Relaxed structures: I4/mmm Rb2HgO2(001) on Fm-3m GeTe(100)

1 cell of Rb2HgO2(001) on 1 of GeTe(100), with [100] along [011]; the film is strained by +2.9% and +2.9% in the plane and −1.2% along its normal. The learned potential PET-MAD placed the film on the substrate, for up to three pairs of terminations. DFT then relaxed up to 6 Å on each side of the interface, with the rest of the substrate held and the rest of the film rigid, and the same atoms of each slab alone.

The interface (8 Ge, 3 Hg, 6 O, 6 Rb and 8 Te atoms), relaxed in r2SCAN+rVV10:
31
Lattice="4.2036 0 0 0 4.2036 0 0 0 56" pbc="T T F"
Te 0.001 4.084 6.526
Ge 2.103 2.269 6.698
Ge 4.2 0.091 9.361
Te 2.103 2.001 9.48
Te 0 0 12.503
Ge 2.102 2.102 12.503
Ge 0 0 15.475
Te 2.102 2.102 15.475
Te 0 0 18.448
Ge 2.102 2.102 18.448
Ge 0 0 21.42
Te 2.102 2.102 21.42
Te 4.2 4.138 24.452
Ge 2.099 2.199 24.559
Ge 0.001 0.17 27.201
Te 2.098 2.023 27.387
Rb 2.137 3.882 30.64
O 0.039 1.773 31.001
Hg 0.029 1.745 32.964
O 0.02 1.723 34.931
Rb 2.125 3.83 35.285
Rb 0.023 1.728 37.653
O 2.125 3.831 38.009
Hg 2.125 3.83 39.993
O 2.125 3.831 41.977
Rb 0.024 1.728 42.334
Rb 2.125 3.83 44.702
O 0.024 1.729 45.058
Hg 0.027 1.735 47.025
O 0.031 1.742 48.995
Rb 2.13 3.837 49.423

The strained slab of I4/mmm Rb2HgO2(001) alone (3 Hg, 6 O and 6 Rb atoms), relaxed in r2SCAN+rVV10:
15
Lattice="4.2036 0 0 0 4.2036 0 0 0 32" pbc="T T F"
Rb 2.152 3.825 6.635
O 0.059 1.729 6.999
Hg 0.041 1.721 8.966
O 0.022 1.714 10.932
Rb 2.128 3.817 11.294
Rb 0.026 1.715 13.663
O 2.128 3.817 14.018
Hg 2.128 3.817 16.002
O 2.128 3.818 17.986
Rb 0.027 1.715 18.343
Rb 2.128 3.817 20.711
O 0.027 1.716 21.067
Hg 0.03 1.722 23.034
O 0.034 1.729 25.005
Rb 2.133 3.824 25.433
